Relaxed structures: Pb2AlNbO6

A uniaxial stress strained Pb2AlNbO6 along [110]. Positive strain is tensile. The atoms and the rest of the lattice relaxed, so that the only stress is the imposed one.

Pb2AlNbO6 (Fm-3m), -1.2% uniaxial strain along [110], relaxed in HSE06 (VASP):
{"group": "Immm", "cell": {"a": 5.468, "b": 5.542, "c": 7.868}, "sites": [["Al", "2a", 0, 0, 0], ["Nb", "2c", 0, 0, 0.5], ["O", "4i", 0, 0, 0.2473], ["O", "8n", 0.2463, 0.2461, 0], ["Pb", "4j", 0, 0.5, 0.2512]]}

Pb2AlNbO6 (Fm-3m), -1.2% uniaxial strain along [110], relaxed in PBEsol (VASP):
{"group": "Immm", "cell": {"a": 5.464, "b": 5.543, "c": 7.858}, "sites": [["Al", "2a", 0, 0, 0], ["Nb", "2c", 0, 0, 0.5], ["O", "4i", 0, 0, 0.2463], ["O", "8n", 0.2455, 0.2454, 0], ["Pb", "4j", 0, 0.5, 0.2511]]}

Pb2AlNbO6 (Fm-3m), -1.2% uniaxial strain along [110], relaxed in r2SCAN (VASP):
{"group": "Immm", "cell": {"a": 5.481, "b": 5.557, "c": 7.884}, "sites": [["Al", "2a", 0, 0, 0], ["Nb", "2c", 0, 0, 0.5], ["O", "4i", 0, 0, 0.2462], ["O", "8n", 0.2454, 0.2451, 0], ["Pb", "4j", 0, 0.5, 0.2512]]}

Pb2AlNbO6 (Fm-3m), +1.2% uniaxial strain along [110], relaxed in HSE06 (VASP):
{"group": "Immm", "cell": {"a": 5.527, "b": 5.601, "c": 7.787}, "sites": [["Al", "2a", 0, 0, 0], ["Nb", "2c", 0, 0, 0.5], ["O", "4i", 0, 0, 0.2461], ["O", "8n", 0.2473, 0.2472, 0], ["Pb", "4j", 0, 0.5, 0.2511]]}

Pb2AlNbO6 (Fm-3m), +1.2% uniaxial strain along [110], relaxed in PBEsol (VASP):
{"group": "Immm", "cell": {"a": 5.52, "b": 5.597, "c": 7.787}, "sites": [["Al", "2a", 0, 0, 0], ["Nb", "2c", 0, 0, 0.5], ["O", "4i", 0, 0, 0.2454], ["O", "8n", 0.2463, 0.2463, 0], ["Pb", "4j", 0, 0.5, 0.251]]}

Pb2AlNbO6 (Fm-3m), +1.2% uniaxial strain along [110], relaxed in r2SCAN (VASP):
{"group": "Immm", "cell": {"a": 5.539, "b": 5.614, "c": 7.808}, "sites": [["Al", "2a", 0, 0, 0], ["Nb", "2c", 0, 0, 0.5], ["O", "4i", 0, 0, 0.2452], ["O", "8n", 0.2462, 0.2461, 0], ["Pb", "4j", 0, 0.5, 0.2511]]}

Pb2AlNbO6 (Fm-3m), +2.4% uniaxial strain along [110], relaxed in HSE06 (VASP):
{"group": "Immm", "cell": {"a": 5.522, "b": 5.667, "c": 7.75}, "sites": [["Al", "2a", 0, 0, 0], ["Nb", "2c", 0, 0, 0.5], ["O", "4i", 0, 0, 0.2455], ["O", "8n", 0.2478, 0.2478, 0], ["Pb", "4j", 0, 0.5, 0.252]]}

Pb2AlNbO6 (Fm-3m), +2.4% uniaxial strain along [110], relaxed in PBEsol (VASP):
{"group": "Immm", "cell": {"a": 5.51, "b": 5.664, "c": 7.753}, "sites": [["Al", "2a", 0, 0, 0], ["Nb", "2c", 0, 0, 0.5], ["O", "4i", 0, 0, 0.245], ["O", "8n", 0.2467, 0.2468, 0], ["Pb", "4j", 0, 0.5, 0.2519]]}

Pb2AlNbO6 (Fm-3m), +2.4% uniaxial strain along [110], relaxed in r2SCAN (VASP):
{"group": "Immm", "cell": {"a": 5.532, "b": 5.681, "c": 7.773}, "sites": [["Al", "2a", 0, 0, 0], ["Nb", "2c", 0, 0, 0.5], ["O", "4i", 0, 0, 0.2447], ["O", "8n", 0.2467, 0.2465, 0], ["Pb", "4j", 0, 0.5, 0.2521]]}

Pb2AlNbO6 (Fm-3m), +2.4% uniaxial strain along [110], other dimensions held, relaxed in HSE06 (VASP):
{"group": "Immm", "cell": {"a": 5.534, "b": 5.667, "c": 7.827}, "sites": [["Al", "2a", 0, 0, 0], ["Nb", "2c", 0, 0, 0.5], ["O", "4i", 0, 0, 0.2464], ["O", "8n", 0.2478, 0.2478, 0], ["Pb", "4j", 0, 0.5, 0.252]]}

Pb2AlNbO6 (Fm-3m), +2.4% uniaxial strain along [110], other dimensions held, relaxed in PBEsol (VASP):
{"group": "Immm", "cell": {"a": 5.531, "b": 5.664, "c": 7.822}, "sites": [["Al", "2a", 0, 0, 0], ["Nb", "2c", 0, 0, 0.5], ["O", "4i", 0, 0, 0.2457], ["O", "8n", 0.2469, 0.2468, 0], ["Pb", "4j", 0, 0.5, 0.2518]]}

Pb2AlNbO6 (Fm-3m), +2.4% uniaxial strain along [110], other dimensions held, relaxed in r2SCAN (VASP):
{"group": "Immm", "cell": {"a": 5.548, "b": 5.681, "c": 7.846}, "sites": [["Al", "2a", 0, 0, 0], ["Nb", "2c", 0, 0, 0.5], ["O", "4i", 0, 0, 0.2454], ["O", "8n", 0.2468, 0.2465, 0], ["Pb", "4j", 0, 0.5, 0.252]]}
